Relaxed structures from a DFT study of SiH2CH3 adsorbed on Si-terminated CoSi2(111)

They can include metastable forms and reference structures, such as a clean host or a free molecule. Learned potentials proposed many of the starting structures, and made any amorphous part.

A slab (CCo36H5Si73), relaxed in rev-vdW-DF2 with the first 54 atoms held:
115
Lattice="11.3475 0 0 -5.6737 9.8272 0 0 0 27.5" pbc="T T F"
Si 0 2.184 6
Si 3.783 2.184 6
Si 7.565 2.184 6
Si -1.891 5.46 6
Si 1.891 5.46 6
Si 5.674 5.46 6
Si -3.782 8.735 6
Si 0 8.735 6
Si 3.783 8.735 6
Co 1.891 1.092 6.772
Co 5.674 1.092 6.772
Co 9.456 1.092 6.772
Co 0 4.368 6.772
Co 3.783 4.368 6.772
Co 7.565 4.368 6.772
Co -1.891 7.643 6.772
Co 1.891 7.643 6.772
Co 5.674 7.643 6.772
Si 0 0 7.544
Si 3.783 0 7.544
Si 7.565 0 7.544
Si -1.891 3.276 7.544
Si 1.891 3.276 7.544
Si 5.674 3.276 7.544
Si -3.783 6.552 7.544
Si 0 6.552 7.544
Si 3.783 6.552 7.544
Si 1.891 1.092 9.088
Si 5.674 1.092 9.088
Si 9.456 1.092 9.088
Si 0 4.368 9.088
Si 3.783 4.368 9.088
Si 7.565 4.368 9.088
Si -1.891 7.643 9.088
Si 1.891 7.643 9.088
Si 5.674 7.643 9.088
Co 0 0 9.861
Co 3.783 0 9.861
Co 7.565 0 9.861
Co -1.891 3.276 9.861
Co 1.891 3.276 9.861
Co 5.674 3.276 9.861
Co -3.783 6.552 9.861
Co 0 6.552 9.861
Co 3.783 6.552 9.861
Si 0 2.184 10.633
Si 3.783 2.184 10.633
Si 7.565 2.184 10.633
Si -1.891 5.46 10.633
Si 1.891 5.46 10.633
Si 5.674 5.46 10.633
Si -3.782 8.735 10.633
Si 0 8.735 10.633
Si 3.783 8.735 10.633
Si -1.861 3.27 12.196
Si 1.922 3.259 12.19
Si 5.708 3.258 12.188
Si -3.749 6.54 12.185
Si 0.028 6.536 12.193
Si 3.815 6.537 12.187
Si -5.637 9.808 12.196
Si -1.863 9.808 12.192
Si 1.908 9.801 12.193
Co 0.029 2.171 12.938
Co 3.814 2.17 12.931
Co 7.594 2.161 12.929
Co 1.922 5.446 12.93
Co 5.706 5.444 12.931
Co 0.011 8.712 12.95
Co 3.805 8.721 12.93
Co -1.864 5.46 12.956
Co -3.744 8.717 12.956
Si 1.917 1.081 13.708
Si 5.696 1.077 13.715
Si 9.48 1.079 13.708
Si 0.023 4.36 13.708
Si 3.803 4.355 13.699
Si 7.588 4.353 13.696
Si 1.91 7.631 13.711
Si 5.697 7.629 13.694
Si -1.875 7.63 13.773
Si 3.807 2.186 15.239
Si 7.588 2.166 15.24
Si 1.921 5.444 15.238
Si 5.664 5.429 15.233
Si 3.802 8.723 15.243
Si 0.025 2.174 15.255
Si -1.88 5.461 15.278
Si -3.761 8.722 15.273
Si 0.004 8.72 15.263
Co 1.918 1.083 16.01
Co 5.698 1.079 16.024
Co 9.478 1.077 16.013
Co 7.575 4.348 15.988
Co 0.015 4.365 16.011
Co 3.793 4.354 16.01
Co 1.906 7.639 16.017
Co 5.689 7.623 15.985
Co -1.887 7.64 16.189
Si 3.812 0.05 16.681
Si -1.881 3.262 16.673
Si 1.899 3.269 16.701
Si 5.684 3.267 16.685
Si 0.059 6.53 16.655
Si 3.792 6.543 16.686
Si 7.512 6.486 16.704
Si -5.66 9.814 16.68
Si 1.913 9.823 16.693
H -3.721 6.555 18.393
Si -2.367 7.571 18.398
H -3.138 8.682 19.049
H -1.117 5.646 19.38
C -1.364 6.667 19.706
H -0.417 7.206 19.87
H -1.912 6.624 20.658

A slab (CCo36H5Si73), relaxed in rev-vdW-DF2 with the first 54 atoms held:
115
Lattice="11.3475 0 0 -5.6737 9.8272 0 0 0 27.5" pbc="T T F"
Si 0 2.184 6
Si 3.783 2.184 6
Si 7.565 2.184 6
Si -1.891 5.46 6
Si 1.891 5.46 6
Si 5.674 5.46 6
Si -3.782 8.735 6
Si 0 8.735 6
Si 3.783 8.735 6
Co 1.891 1.092 6.772
Co 5.674 1.092 6.772
Co 9.456 1.092 6.772
Co 0 4.368 6.772
Co 3.783 4.368 6.772
Co 7.565 4.368 6.772
Co -1.891 7.643 6.772
Co 1.891 7.643 6.772
Co 5.674 7.643 6.772
Si 0 0 7.544
Si 3.783 0 7.544
Si 7.565 0 7.544
Si -1.891 3.276 7.544
Si 1.891 3.276 7.544
Si 5.674 3.276 7.544
Si -3.783 6.552 7.544
Si 0 6.552 7.544
Si 3.783 6.552 7.544
Si 1.891 1.092 9.088
Si 5.674 1.092 9.088
Si 9.456 1.092 9.088
Si 0 4.368 9.088
Si 3.783 4.368 9.088
Si 7.565 4.368 9.088
Si -1.891 7.643 9.088
Si 1.891 7.643 9.088
Si 5.674 7.643 9.088
Co 0 0 9.861
Co 3.783 0 9.861
Co 7.565 0 9.861
Co -1.891 3.276 9.861
Co 1.891 3.276 9.861
Co 5.674 3.276 9.861
Co -3.783 6.552 9.861
Co 0 6.552 9.861
Co 3.783 6.552 9.861
Si 0 2.184 10.633
Si 3.783 2.184 10.633
Si 7.565 2.184 10.633
Si -1.891 5.46 10.633
Si 1.891 5.46 10.633
Si 5.674 5.46 10.633
Si -3.782 8.735 10.633
Si 0 8.735 10.633
Si 3.783 8.735 10.633
Si -1.857 3.266 12.196
Si 1.925 3.257 12.189
Si 5.707 3.256 12.189
Si -3.748 6.535 12.193
Si 0.032 6.533 12.192
Si 3.815 6.532 12.189
Si -5.633 9.805 12.196
Si -1.859 9.806 12.193
Si 1.917 9.804 12.195
Co 0.033 2.168 12.934
Co 3.813 2.167 12.931
Co 7.595 2.167 12.933
Co 1.921 5.442 12.93
Co 5.704 5.442 12.93
Co -1.861 5.455 12.948
Co -3.743 8.713 12.95
Co 0.02 8.713 12.946
Co 3.813 8.717 12.934
Si 1.918 1.077 13.714
Si 5.698 1.077 13.711
Si 9.482 1.078 13.708
Si 0.025 4.356 13.714
Si 3.808 4.353 13.704
Si 7.59 4.355 13.711
Si 1.915 7.628 13.712
Si 5.7 7.627 13.711
Si -1.865 7.63 13.767
Si 3.807 2.184 15.24
Si 7.588 2.173 15.249
Si 1.928 5.438 15.239
Si 5.685 5.437 15.238
Si 0.028 2.171 15.251
Si -1.866 5.46 15.265
Si -3.746 8.715 15.266
Si 0.018 8.717 15.263
Si 3.81 8.718 15.251
Co 1.916 1.076 16.019
Co 5.695 1.078 16.014
Co 9.481 1.08 16.01
Co 0.021 4.357 16.017
Co 3.805 4.354 16.009
Co 7.59 4.359 16.013
Co 1.912 7.629 16.015
Co 5.702 7.629 16.014
Co -1.859 7.637 16.167
Si 3.799 0.034 16.676
Si -1.874 3.261 16.69
Si 1.911 3.268 16.705
Si 5.692 3.267 16.702
Si 0.056 6.516 16.677
Si 3.801 6.539 16.703
Si 7.548 6.52 16.674
Si -5.661 9.819 16.695
Si 1.917 9.822 16.682
Si -1.945 7.6 18.577
H -3.23 8.235 19.047
H -2.006 6.17 19.052
H 0.429 7.998 19.35
H -0.512 9.508 19.405
C -0.559 8.423 19.578
H -0.772 8.251 20.644

A slab (CCo36H5Si73), relaxed in rev-vdW-DF2 with the first 54 atoms held:
115
Lattice="11.3475 0 0 -5.6737 9.8272 0 0 0 27.5" pbc="T T F"
Si 0 2.184 6
Si 3.783 2.184 6
Si 7.565 2.184 6
Si -1.891 5.46 6
Si 1.891 5.46 6
Si 5.674 5.46 6
Si -3.782 8.735 6
Si 0 8.735 6
Si 3.783 8.735 6
Co 1.891 1.092 6.772
Co 5.674 1.092 6.772
Co 9.456 1.092 6.772
Co 0 4.368 6.772
Co 3.783 4.368 6.772
Co 7.565 4.368 6.772
Co -1.891 7.643 6.772
Co 1.891 7.643 6.772
Co 5.674 7.643 6.772
Si 0 0 7.544
Si 3.783 0 7.544
Si 7.565 0 7.544
Si -1.891 3.276 7.544
Si 1.891 3.276 7.544
Si 5.674 3.276 7.544
Si -3.783 6.552 7.544
Si 0 6.552 7.544
Si 3.783 6.552 7.544
Si 1.891 1.092 9.088
Si 5.674 1.092 9.088
Si 9.456 1.092 9.088
Si 0 4.368 9.088
Si 3.783 4.368 9.088
Si 7.565 4.368 9.088
Si -1.891 7.643 9.088
Si 1.891 7.643 9.088
Si 5.674 7.643 9.088
Co 0 0 9.861
Co 3.783 0 9.861
Co 7.565 0 9.861
Co -1.891 3.276 9.861
Co 1.891 3.276 9.861
Co 5.674 3.276 9.861
Co -3.783 6.552 9.861
Co 0 6.552 9.861
Co 3.783 6.552 9.861
Si 0 2.184 10.633
Si 3.783 2.184 10.633
Si 7.565 2.184 10.633
Si -1.891 5.46 10.633
Si 1.891 5.46 10.633
Si 5.674 5.46 10.633
Si -3.782 8.735 10.633
Si 0 8.735 10.633
Si 3.783 8.735 10.633
Si -1.867 3.262 12.185
Si 1.918 3.263 12.188
Si 5.706 3.261 12.193
Si -3.753 6.532 12.191
Si 0.021 6.531 12.196
Si 3.824 6.527 12.194
Si -5.649 9.81 12.188
Si -1.862 9.811 12.189
Si 1.921 9.822 12.196
Co 0.023 2.17 12.929
Co 3.807 2.17 12.931
Co 1.923 5.447 12.931
Co -3.759 8.722 12.93
Co 0.027 8.722 12.937
Co 3.809 8.713 12.931
Co 7.591 2.184 12.958
Co -1.878 5.439 12.955
Co 5.714 5.437 12.951
Si 1.914 1.079 13.699
Si 5.695 1.084 13.71
Si 9.478 1.08 13.698
Si 0.02 4.353 13.695
Si 3.807 4.355 13.712
Si -1.873 7.632 13.706
Si 1.912 7.631 13.711
Si 5.697 7.63 13.714
Si 7.591 4.354 13.774
Si 0.048 2.154 15.232
Si 3.793 2.169 15.239
Si 1.912 5.448 15.243
Si -3.766 8.738 15.236
Si 3.8 8.719 15.242
Si 7.592 2.187 15.279
Si -1.877 5.446 15.274
Si 5.708 5.444 15.264
Si 0.016 8.725 15.256
Co 1.916 1.079 16.01
Co 5.694 1.089 16.012
Co 9.481 1.074 15.99
Co 0.019 4.349 15.986
Co 3.803 4.364 16.018
Co -1.881 7.634 16.006
Co 1.907 7.63 16.017
Co 5.687 7.631 16.022
Co 7.593 4.364 16.192
Si -1.809 3.212 16.71
Si 1.907 3.269 16.686
Si 5.641 3.253 16.66
Si 0.011 6.538 16.677
Si 3.787 6.548 16.697
Si -3.781 6.603 16.683
Si -5.657 9.82 16.686
Si -1.873 9.82 16.7
Si 1.907 9.816 16.677
H 9.415 3.281 18.403
Si 8.059 4.29 18.405
H -2.528 5.406 19.063
H 6.805 2.366 19.39
C 7.057 3.386 19.715
H 6.112 3.929 19.884
H 7.61 3.343 20.664

A slab (CCo36H5Si73), relaxed in rev-vdW-DF2 with the first 54 atoms held:
115
Lattice="11.3475 0 0 -5.6737 9.8272 0 0 0 27.5" pbc="T T F"
Si 0 2.184 6
Si 3.783 2.184 6
Si 7.565 2.184 6
Si -1.891 5.46 6
Si 1.891 5.46 6
Si 5.674 5.46 6
Si -3.782 8.735 6
Si 0 8.735 6
Si 3.783 8.735 6
Co 1.891 1.092 6.772
Co 5.674 1.092 6.772
Co 9.456 1.092 6.772
Co 0 4.368 6.772
Co 3.783 4.368 6.772
Co 7.565 4.368 6.772
Co -1.891 7.643 6.772
Co 1.891 7.643 6.772
Co 5.674 7.643 6.772
Si 0 0 7.544
Si 3.783 0 7.544
Si 7.565 0 7.544
Si -1.891 3.276 7.544
Si 1.891 3.276 7.544
Si 5.674 3.276 7.544
Si -3.783 6.552 7.544
Si 0 6.552 7.544
Si 3.783 6.552 7.544
Si 1.891 1.092 9.088
Si 5.674 1.092 9.088
Si 9.456 1.092 9.088
Si 0 4.368 9.088
Si 3.783 4.368 9.088
Si 7.565 4.368 9.088
Si -1.891 7.643 9.088
Si 1.891 7.643 9.088
Si 5.674 7.643 9.088
Co 0 0 9.861
Co 3.783 0 9.861
Co 7.565 0 9.861
Co -1.891 3.276 9.861
Co 1.891 3.276 9.861
Co 5.674 3.276 9.861
Co -3.783 6.552 9.861
Co 0 6.552 9.861
Co 3.783 6.552 9.861
Si 0 2.184 10.633
Si 3.783 2.184 10.633
Si 7.565 2.184 10.633
Si -1.891 5.46 10.633
Si 1.891 5.46 10.633
Si 5.674 5.46 10.633
Si -3.782 8.735 10.633
Si 0 8.735 10.633
Si 3.783 8.735 10.633
Si -1.855 3.257 12.193
Si 1.924 3.258 12.192
Si 5.707 3.256 12.188
Si -3.749 6.535 12.193
Si 0.032 6.533 12.19
Si 3.814 6.534 12.193
Si -5.643 9.81 12.178
Si -1.859 9.807 12.194
Si 1.925 9.805 12.193
Co 3.817 2.169 12.929
Co 7.592 2.168 12.928
Co -1.86 5.444 12.944
Co 1.919 5.445 12.944
Co 5.703 5.436 12.929
Co -3.753 8.719 12.95
Co 0.03 8.716 12.945
Co 0.032 2.168 12.951
Co 3.812 8.717 12.95
Si 1.921 1.081 13.696
Si 5.699 1.077 13.708
Si 9.477 1.081 13.695
Si 0.024 4.356 13.714
Si 3.806 4.354 13.708
Si 7.59 4.353 13.707
Si -1.866 7.63 13.714
Si 1.915 7.63 13.716
Si 5.698 7.623 13.694
Si 3.819 2.175 15.24
Si 7.581 2.175 15.241
Si 5.699 5.431 15.239
Si 0.026 2.168 15.274
Si -1.868 5.446 15.261
Si 1.919 5.446 15.26
Si -3.763 8.725 15.274
Si 0.026 8.724 15.262
Si 3.814 8.725 15.274
Co 1.933 1.091 15.983
Co 5.698 1.085 16.014
Co 9.464 1.091 15.98
Co 0.024 4.357 16.021
Co 3.811 4.351 16.013
Co 7.583 4.35 16.011
Co -1.87 7.633 16.02
Co 1.918 7.633 16.024
Co 5.697 7.605 15.977
Si -1.881 3.268 16.672
Si 1.919 3.269 16.672
Si 5.692 3.265 16.702
Si -3.767 6.531 16.673
Si 0.018 6.544 16.687
Si 3.804 6.53 16.674
Si -5.654 9.817 16.685
Si -1.868 9.826 16.676
Si 1.906 9.826 16.678
Si 5.702 9.626 19.038
H -4.422 8.842 19.403
H 4.484 8.837 19.408
H -0.869 2.048 19.63
H 0.914 2.059 19.602
C 0.03 1.472 19.893
H 0.047 1.334 20.984
